Relaxed surfaces of Mo2Be (I4/mcm)

Miller indices refer to the conventional cell with roughly a = 5.8 Å, c = 4.8 Å. A slab's termination, or an adsorbate's site, needn't be the most stable one. Unless it was free, the lattice is the bulk crystal's, which may come from another functional.

A (110) slab (8 Be and 16 Mo atoms), relaxed in r2SCAN with the first 9 atoms held:
24
Lattice="4.7314 0 0 -2.3657 4.0561 0 0 0 29.4452" pbc="T T F"
Be 1.183 0 12.015
Be 3.549 0 12.015
Mo 2.366 2.028 12.684
Mo 0 0.669 14.043
Mo 0 3.387 14.043
Mo 2.366 2.028 15.402
Be 1.183 0 16.071
Be 3.549 0 16.071
Mo 0 2.028 16.74
Mo 2.366 2.028 7.525
Be 1.183 0 7.895
Be 3.549 0 7.895
Mo 0 2.028 8.721
Mo 2.366 0.664 9.964
Mo 2.366 3.392 9.964
Mo 0 2.028 11.337
Mo 2.366 0.706 18.076
Mo 2.366 3.35 18.076
Mo 0 2.028 19.449
Be 1.183 0 20.083
Be 3.549 0 20.083
Mo 2.366 2.028 21.014
Mo 0 0.687 21.997
Mo 0 3.369 21.997

A (101) slab (8 Be and 16 Mo atoms), relaxed in r2SCAN:
24
Lattice="4.6956 0 0 -1.1919 4.5418 0 0 0 27.9567" pbc="T T F"
Mo 0.852 1.846 7.512
Be -0.513 3.933 7.576
Mo 2.947 0.158 7.951
Mo 2.92 2.534 9.099
Be 0.581 3.196 9.44
Mo 0.622 0.775 9.705
Mo 2.984 0.131 10.901
Be 1.804 2.255 11.254
Mo -0.54 2.855 11.56
Mo 0.626 0.721 12.775
Be 2.971 1.33 13.045
Mo 1.805 3.458 13.374
Mo -0.541 2.812 14.582
Be 4.18 0.398 14.911
Mo 1.829 1.007 15.182
Mo 1.804 3.415 16.397
Be -0.54 4.014 16.702
Mo 4.167 1.597 17.056
Mo 1.834 0.953 18.252
Be 0.682 3.073 18.517
Mo 3.039 3.736 18.857
Mo 4.204 1.57 20.006
Be 1.777 2.337 20.381
Mo 0.412 4.424 20.445

A (100) slab (20 Be and 40 Mo atoms), relaxed in r2SCAN:
60
Lattice="4.7314 0 0 0 11.4724 0 0 0 28.9205" pbc="T T F"
Be 1.183 0 7.319
Be 3.549 0 7.319
Mo 0 1.941 8.335
Mo 2.366 9.533 8.332
Mo 2.366 3.936 8.386
Mo 0 7.522 8.385
Mo 2.366 1.035 9.196
Mo 0 4.836 9.188
Mo 2.366 6.631 9.189
Mo 0 10.433 9.196
Be 1.187 2.927 10.19
Be 3.545 2.927 10.19
Be 1.179 8.542 10.183
Be 3.552 8.542 10.183
Mo 0 0.949 11.047
Mo 2.366 4.828 11.132
Mo 0 6.648 11.134
Mo 2.366 10.513 11.053
Mo 2.366 1.896 12.078
Mo 0 3.838 12.104
Mo 2.366 7.651 12.104
Mo 0 9.557 12.075
Be 1.181 11.461 12.996
Be 3.55 11.461 12.996
Be 1.184 5.748 13.054
Be 3.547 5.748 13.054
Mo 0 1.908 13.955
Mo 2.366 3.83 13.972
Mo 0 7.657 14.012
Mo 2.366 9.553 13.998
Mo 2.366 0.947 14.909
Mo 0 4.774 14.949
Mo 0 10.524 14.923
Mo 2.366 6.697 14.966
Be 1.182 2.856 15.867
Be 3.55 2.856 15.867
Be 1.185 8.616 15.925
Be 3.547 8.616 15.925
Mo 0 0.953 16.817
Mo 2.366 4.767 16.816
Mo 0 6.708 16.843
Mo 2.366 10.52 16.846
Mo 2.366 1.956 17.787
Mo 0 3.776 17.788
Mo 2.366 7.655 17.874
Mo 0 9.564 17.868
Be 1.186 0.062 18.737
Be 3.545 0.062 18.737
Be 1.179 5.678 18.73
Be 3.552 5.678 18.73
Mo 0 1.973 19.731
Mo 2.366 3.768 19.732
Mo 0 7.569 19.725
Mo 2.366 9.643 19.725
Mo 2.366 1.082 20.536
Mo 0 4.669 20.534
Mo 2.366 6.663 20.586
Mo 0 10.544 20.588
Be 1.183 8.604 21.601
Be 3.548 8.604 21.601

A (211) slab (10 Be and 20 Mo atoms), relaxed in r2SCAN:
30
Lattice="4.6956 0 0 -1.12 7.3509 0 0 0 24.7282" pbc="T T F"
Be 1.555 4.734 7.228
Mo 0.518 0.448 7.692
Mo 2.951 2.675 7.894
Mo 3.898 5.009 8.036
Mo 1.753 7.143 8.219
Be 0.597 2.97 8.297
Be 4.133 1.417 9.569
Mo 1.751 4.804 9.65
Mo 1.798 1.85 10.126
Mo -0.589 6.687 10.1
Mo 4.109 3.632 10.488
Be 1.76 7.044 10.663
Be 0.593 5.334 11.778
Mo 4.104 1.346 11.995
Mo 1.764 3.267 12.366
Mo 2.931 5.685 12.363
Mo 1.712 0.255 12.734
Be 4.103 3.619 12.95
Be 2.935 1.909 14.065
Mo 0.586 5.321 14.24
Mo 0.589 2.265 14.628
Mo 2.898 7.102 14.602
Mo 2.945 4.148 15.079
Be 1.683 0.185 15.159
Be -0.597 5.982 16.431
Mo 2.942 1.809 16.509
Mo 0.798 3.943 16.692
Mo 1.745 6.278 16.835
Mo 0.602 1.153 17.036
Be 3.14 4.219 17.5

A (112) slab (12 Be and 24 Mo atoms), relaxed in r2SCAN:
36
Lattice="4.6956 0 0 0 8.1122 0 0 0 26.1672" pbc="T T F"
Mo 0.596 2.028 7.82
Be 1.918 4.107 7.924
Be 1.918 8.061 7.924
Mo 4.24 4.852 8.096
Mo 4.24 7.316 8.096
Mo 2.967 2.028 8.649
Mo 1.808 6.084 9.23
Mo 0.648 0.644 10.007
Mo 0.648 3.412 10.007
Be 2.996 4.084 10.036
Be 2.996 8.084 10.036
Mo 4.195 6.084 10.762
Mo 2.999 2.028 11.378
Be 4.163 0.003 12.07
Be 4.163 4.053 12.07
Mo 1.816 4.754 12.064
Mo 1.816 7.414 12.064
Mo 0.668 2.028 12.718
Mo 4.171 6.084 13.449
Mo 3.024 0.698 14.103
Mo 3.024 3.358 14.103
Be 0.676 4.059 14.097
Be 0.676 8.109 14.097
Mo 1.84 6.084 14.789
Mo 0.644 2.028 15.405
Be 1.843 0.028 16.131
Be 1.843 4.028 16.131
Mo 4.191 4.7 16.16
Mo 4.191 7.468 16.16
Mo 3.031 2.028 16.937
Mo 1.872 6.084 17.518
Mo 0.599 0.796 18.071
Mo 0.599 3.26 18.071
Be 2.921 0.051 18.243
Be 2.921 4.005 18.243
Mo 4.244 6.084 18.347

A (310) slab (12 Be and 24 Mo atoms), relaxed in r2SCAN:
36
Lattice="4.7314 0 0 -2.3657 9.0698 0 0 0 24.2673" pbc="T T F"
Be 1.168 2.038 7.401
Be 3.563 2.038 7.401
Mo 2.366 5.668 7.512
Mo 2.366 8.849 7.605
Mo 0 4.174 7.989
Mo 0 6.88 8.099
Mo 2.366 0.389 8.851
Mo 2.366 3.378 9.094
Mo 0 1.599 9.544
Be -1.19 5.439 9.601
Be 1.19 5.439 9.601
Mo 2.366 7.559 9.636
Mo 0 3.826 10.993
Mo 0 7.003 10.999
Be 1.207 0.088 11.089
Be 3.524 0.088 11.089
Mo 2.366 2.186 11.519
Mo 2.366 5.084 11.685
Mo 2.366 7.614 12.583
Mo 0 1.442 12.749
Be 1.159 3.54 13.179
Be 3.573 3.54 13.179
Mo 0 5.695 13.269
Mo 0 8.872 13.274
Mo 2.366 5.139 14.632
Mo 2.366 2.029 14.724
Be -1.19 7.259 14.666
Be 1.19 7.259 14.666
Mo 0 0.25 15.173
Mo 0 3.239 15.416
Mo 0 5.818 16.168
Mo 0 8.524 16.278
Mo 2.366 3.849 16.663
Mo 2.366 7.03 16.756
Be 1.198 1.59 16.866
Be 3.534 1.59 16.866

A (312) slab (16 Be and 32 Mo atoms), relaxed in r2SCAN:
48
Lattice="4.6956 0 0 0.0718 11.5162 0 0 0 26.0959" pbc="T T F"
Be 2.662 9.103 7.257
Mo 2.555 0.028 7.966
Mo 0.334 9.623 8.055
Mo 4.126 7.321 8.329
Mo 1.72 5.153 8.493
Be 3.972 2.074 8.628
Be 1.776 7.702 8.679
Mo 1.697 2.626 9.249
Mo 4.087 4.599 9.216
Mo 0.559 0.214 9.593
Mo 2.922 9.803 9.629
Be 2.898 0.703 10.198
Be 0.644 6.429 10.215
Mo 0.599 8.785 10.639
Mo 2.989 6.958 10.666
Mo 4.071 2.642 11.071
Mo 1.745 4.5 11.152
Be 4.104 5.003 11.618
Be 1.764 10.763 11.59
Mo 1.693 1.65 12.08
Mo 4.12 11.24 12.083
Mo 0.607 6.902 12.591
Mo 2.957 8.838 12.553
Be 0.597 9.32 13.035
Be 2.906 3.516 13.061
Mo 0.547 3.998 13.543
Mo 2.897 5.934 13.505
Mo 4.079 1.596 14.013
Mo 1.811 11.185 14.016
Be 1.74 2.073 14.506
Be 4.095 7.833 14.478
Mo 1.759 8.335 14.944
Mo 4.128 10.194 15.025
Mo 0.515 5.878 15.43
Mo 2.904 4.051 15.457
Be 0.534 0.617 15.898
Be 2.86 6.406 15.881
Mo 2.873 1.106 16.503
Mo 0.581 3.033 16.467
Mo 1.807 10.21 16.847
Mo 4.112 8.236 16.88
Be 1.728 5.133 17.417
Be 4.227 10.761 17.468
Mo 1.784 7.683 17.603
Mo 4.073 5.515 17.767
Mo 3.17 3.212 18.041
Mo 0.877 1.291 18.13
Be 0.842 3.733 18.839

A (001) slab (10 Be and 20 Mo atoms), relaxed in r2SCAN:
30
Lattice="5.7362 0 0 0 5.7362 0 0 0 26.4085" pbc="T T F"
Be 0 0 7.508
Mo 2.008 0.982 8.536
Mo 4.754 2.008 8.536
Mo 0.982 3.728 8.536
Mo 3.728 4.754 8.536
Be 0 0 9.612
Be 2.868 2.868 9.783
Mo 3.85 0.956 10.828
Mo 0.956 1.887 10.828
Mo 4.78 3.85 10.828
Mo 1.887 4.78 10.828
Be 0 0 12.05
Be 2.868 2.868 12
Mo 1.93 0.966 13.204
Mo 4.771 1.93 13.204
Mo 0.966 3.806 13.204
Mo 3.806 4.771 13.204
Be 0 0 14.359
Be 2.868 2.868 14.409
Mo 3.85 0.956 15.58
Mo 0.956 1.887 15.58
Mo 4.78 3.85 15.58
Mo 1.887 4.78 15.58
Be 2.868 2.868 16.625
Be 0 0 16.796
Mo 2.008 0.982 17.873
Mo 4.754 2.008 17.873
Mo 0.982 3.728 17.873
Mo 3.728 4.754 17.873
Be 0 0 18.901

A (321) slab (14 Be and 28 Mo atoms), relaxed in r2SCAN with the first 15 atoms held:
42
Lattice="4.6956 0 0 1.2637 10.9932 0 0 0 25.0115" pbc="T T F"
Mo 1.752 0.794 10.928
Be 4.172 9.641 11.06
Mo 1.77 3.831 11.184
Mo 4.118 2.558 11.69
Be 2.98 7.741 11.814
Mo 4.136 5.595 11.946
Mo 5.327 7.988 12.436
Be 1.788 5.842 12.568
Mo 4.081 0.032 12.692
Mo 2.998 9.753 13.198
Be 0.596 3.943 13.322
Mo 1.752 1.797 13.454
Mo 2.944 4.19 13.944
Be 4.1 2.043 14.076
Mo 2.961 7.227 14.2
Be 3.959 8.228 7.231
Mo 5.33 6.244 7.71
Be 2.983 6.275 7.98
Mo 1.651 8.463 8.011
Mo 0.588 0.314 8.293
Be 1.836 4.31 8.722
Mo 4.116 10.196 8.716
Mo 2.985 2.146 9.07
Be 0.625 2.464 9.459
Mo 4.152 4.645 9.514
Mo 4.123 7.676 9.663
Mo 1.811 6.35 10.155
Be 4.117 0.514 10.345
Mo 1.795 9.36 10.449
Be 2.887 0.143 14.815
Mo 5.317 5.957 14.752
Mo 5.303 8.967 14.94
Be 2.941 9.264 15.504
Mo 0.523 0.419 15.67
Mo 0.56 3.425 15.72
Mo 2.836 2.158 16.092
Mo 3.091 5.235 16.267
Be 1.814 7.335 16.402
Mo 4.141 7.777 16.909
Be 0.72 5.515 17.117
Mo 4.162 10.557 17.078
Mo 1.932 9.391 17.596

A (332) slab (18 Be and 36 Mo atoms), relaxed in r2SCAN:
54
Lattice="8.1744 0 0 0 8.1122 0 0 0 23.9834" pbc="T T F"
Be 7.253 4.145 7.306
Be 7.253 8.023 7.306
Mo 3.162 0.902 7.417
Mo 0.249 2.028 7.353
Mo 6 2.028 7.412
Mo 3.162 3.154 7.417
Be 1.073 4.095 8.374
Be 1.073 8.073 8.374
Mo 5.14 4.68 8.48
Mo 2.64 6.084 8.481
Mo 5.14 7.488 8.48
Mo 7.792 6.084 8.723
Be 3.107 0.054 9.645
Mo 7.221 0.671 9.635
Mo 7.221 3.385 9.635
Be 3.107 4.002 9.645
Mo 1.684 2.028 9.667
Mo 4.521 2.028 9.665
Be 5.171 4.068 10.828
Mo 1.11 4.736 10.793
Mo 3.744 6.084 10.754
Mo 6.517 6.084 10.805
Mo 1.11 7.433 10.793
Be 5.171 8.101 10.828
Mo 3.143 0.698 11.992
Mo 0.408 2.028 11.996
Mo 5.877 2.028 11.987
Mo 3.143 3.358 11.992
Be 7.23 4.07 11.992
Be 7.23 8.099 11.992
Be 1.114 4.068 13.155
Mo 5.175 4.736 13.191
Mo 2.541 6.084 13.229
Mo 7.943 6.084 13.178
Mo 5.175 7.433 13.191
Be 1.114 8.101 13.155
Be 3.179 0.054 14.338
Mo 7.239 0.671 14.349
Mo 1.764 2.028 14.319
Mo 4.602 2.028 14.317
Mo 7.239 3.385 14.349
Be 3.179 4.002 14.338
Mo 6.668 6.084 15.26
Mo 1.146 4.68 15.504
Mo 3.645 6.084 15.502
Mo 1.146 7.488 15.504
Be 5.212 4.095 15.609
Be 5.212 8.073 15.609
Mo 3.124 0.902 16.566
Mo 0.285 2.028 16.572
Mo 6.037 2.028 16.631
Mo 3.124 3.154 16.566
Be 7.207 4.145 16.677
Be 7.207 8.023 16.677

A (111) slab (28 Be and 56 Mo atoms), relaxed in r2SCAN:
84
Lattice="8.1122 0 0 0 12.464 0 0 0 25.358" pbc="T T F"
Mo 0.839 8.667 7.486
Mo 3.217 8.667 7.486
Mo 2.028 11.3 7.904
Be 0.053 6.408 7.957
Be 4.003 6.408 7.957
Be 4.16 0.085 8.088
Be 8.008 0.085 8.088
Mo 6.084 5.164 8.29
Mo 6.084 7.715 8.335
Mo 2.028 1.204 8.373
Mo 0.809 4.134 8.88
Mo 3.248 4.134 8.88
Mo 4.689 10.274 8.857
Mo 7.48 10.274 8.857
Mo 2.028 6.713 9.249
Be 4.058 1.871 9.488
Be 8.111 1.871 9.488
Mo 6.084 0.464 9.638
Be 0.041 8.09 9.64
Be 4.015 8.09 9.64
Mo 6.084 3.182 9.859
Mo 2.028 9.478 9.927
Mo 4.699 5.871 10.322
Mo 7.469 5.871 10.322
Mo 0.694 12.112 10.368
Mo 3.362 12.112 10.368
Mo 2.028 2.255 10.901
Mo 6.084 8.484 10.879
Be 0.031 3.648 11.121
Be 4.025 3.648 11.121
Be 4.062 9.865 11.157
Be 8.106 9.865 11.157
Mo 2.028 4.986 11.423
Mo 6.084 11.2 11.368
Mo 4.722 1.446 11.891
Mo 7.447 1.446 11.891
Mo 0.706 7.647 11.922
Mo 3.35 7.647 11.922
Mo 6.084 4.068 12.373
Mo 2.028 10.359 12.456
Be 4.059 5.419 12.671
Be 8.109 5.419 12.671
Be 0.003 11.697 12.687
Be 4.053 11.697 12.687
Mo 6.084 6.758 12.902
Mo 2.028 0.584 12.985
Mo 4.762 9.47 13.436
Mo 7.406 9.47 13.436
Mo 0.666 3.207 13.467
Mo 3.391 3.207 13.467
Mo 6.084 12.13 13.935
Mo 2.028 5.916 13.99
Be 4.087 1.004 14.237
Be 8.082 1.004 14.237
Be 0.006 7.252 14.201
Be 4.05 7.252 14.201
Mo 6.084 2.398 14.457
Mo 2.028 8.633 14.479
Mo 4.75 5.004 14.99
Mo 7.418 5.004 14.99
Mo 0.643 11.246 15.036
Mo 3.413 11.246 15.036
Mo 6.084 7.639 15.431
Mo 2.028 1.47 15.499
Mo 2.028 4.189 15.72
Be 4.097 9.027 15.718
Be 8.071 9.027 15.718
Be 0.002 2.782 15.87
Be 4.055 2.782 15.87
Mo 6.084 10.404 16.109
Mo 4.865 0.518 16.478
Mo 7.304 0.518 16.478
Mo 0.632 6.843 16.501
Mo 3.424 6.843 16.501
Mo 6.084 3.448 16.985
Mo 2.028 9.401 17.023
Mo 2.028 11.953 17.068
Be 0.104 4.568 17.27
Be 3.952 4.568 17.27
Be 4.109 10.708 17.401
Be 8.059 10.708 17.401
Mo 6.084 5.816 17.454
Mo 4.895 8.449 17.872
Mo 7.273 8.449 17.872

A (301) slab (24 Be and 48 Mo atoms), relaxed in r2SCAN:
72
Lattice="5.7362 0 0 0 15.3094 0 0 0 25.2262" pbc="T T F"
Mo 3.741 1.817 7.495
Mo 4.361 14.711 7.46
Be 0.097 3.087 7.68
Be 2.988 10.737 7.757
Mo 3.859 4.534 8.249
Mo 1.963 14.927 8.18
Mo 1.215 12.473 8.309
Mo 4.999 6.912 8.453
Be 5.704 1.037 8.648
Be 2.948 8.648 8.575
Mo 3.814 12.691 8.992
Mo 1.993 2.433 9.142
Mo 0.947 4.947 9.095
Mo 4.908 10.121 9.052
Be 2.817 6.489 9.408
Be 5.708 14.223 9.471
Mo 1.894 10.528 9.888
Mo 3.773 0.284 10.016
Mo 4.813 2.909 9.959
Mo 0.893 7.949 9.97
Be 2.869 4.307 10.443
Be 5.72 12.01 10.354
Mo 4.763 5.75 10.83
Mo 3.813 8.308 10.804
Mo 1.922 13.457 10.793
Mo 0.926 0.699 10.912
Be 5.712 9.797 11.267
Be 2.896 2.136 11.357
Mo 3.778 11.235 11.625
Mo 1.938 6.166 11.697
Mo 4.793 13.787 11.732
Mo 0.963 3.591 11.764
Be 5.707 7.561 12.173
Be 2.871 15.244 12.218
Mo 1.912 9.034 12.552
Mo 0.937 11.604 12.57
Mo 4.8 1.38 12.656
Mo 3.825 3.949 12.675
Be 2.866 13.049 13.008
Be 0.029 5.423 13.053
Mo 3.799 6.817 13.529
Mo 4.773 9.393 13.463
Mo 0.943 14.506 13.494
Mo 1.958 1.748 13.601
Be 2.84 10.848 13.869
Be 0.025 3.187 13.959
Mo 4.81 12.285 14.315
Mo 1.923 4.676 14.423
Mo 0.973 7.234 14.396
Mo 3.815 14.837 14.433
Be 2.868 8.677 14.784
Be 0.016 0.974 14.872
Mo 1.963 12.7 15.21
Mo 3.843 2.456 15.338
Mo 4.843 5.034 15.256
Mo 0.924 10.075 15.267
Be 2.919 6.495 15.818
Be 0.028 14.07 15.755
Mo 4.789 8.037 16.131
Mo 3.743 10.551 16.084
Mo 1.922 0.293 16.234
Mo 0.829 2.863 16.175
Be 0.033 11.947 16.578
Be 2.788 4.336 16.651
Mo 0.737 6.072 16.773
Mo 4.521 0.511 16.917
Mo 1.877 8.45 16.977
Mo 3.773 13.366 17.046
Be 2.748 2.247 17.47
Be 5.639 9.897 17.546
Mo 1.995 11.167 17.731
Mo 1.375 13.582 17.766

A (103) slab (14 Be and 28 Mo atoms), relaxed in r2SCAN:
42
Lattice="5.7362 0 0 -2.8681 8.9236 0 0 0 24.7153" pbc="T T F"
Mo 4.778 2.008 7.635
Be -0.051 5.654 7.583
Mo 2.188 0.595 7.654
Be 2.806 8.654 8.109
Mo 0.845 3.468 8.182
Mo 3.692 4.618 8.488
Mo 1.876 6.476 8.791
Be 2.886 2.442 9.021
Mo -1.049 7.343 9
Mo 3.83 0.318 9.593
Be -0.004 5.195 9.695
Mo 0.993 1.203 9.79
Mo -0.969 3.065 10.38
Be 2.877 7.969 10.464
Mo 1.899 3.972 10.593
Mo 3.83 5.802 11.072
Be 2.862 1.826 11.245
Mo 0.968 6.73 11.289
Mo -0.914 8.562 11.821
Be -0.001 4.599 12.013
Mo 4.799 0.598 12.104
Mo 0.937 2.424 12.611
Be 2.869 7.347 12.702
Mo 3.782 3.384 12.894
Mo 1.9 5.216 13.426
Be 2.874 1.196 13.471
Mo -0.962 6.144 13.643
Mo 0.969 7.974 14.122
Be -0.009 3.977 14.251
Mo -1.9 8.881 14.336
Mo 4.743 1.82 14.926
Be 2.872 6.751 15.021
Mo 1.907 2.704 15.122
Be 2.851 0.58 15.694
Mo 3.917 4.603 15.716
Mo 0.992 5.47 15.924
Mo -0.824 7.328 16.227
Mo 2.023 8.478 16.533
Be 0.062 3.292 16.607
Mo 0.958 1.015 17.081
Mo 3.548 2.427 17.061
Be 2.919 6.291 17.133
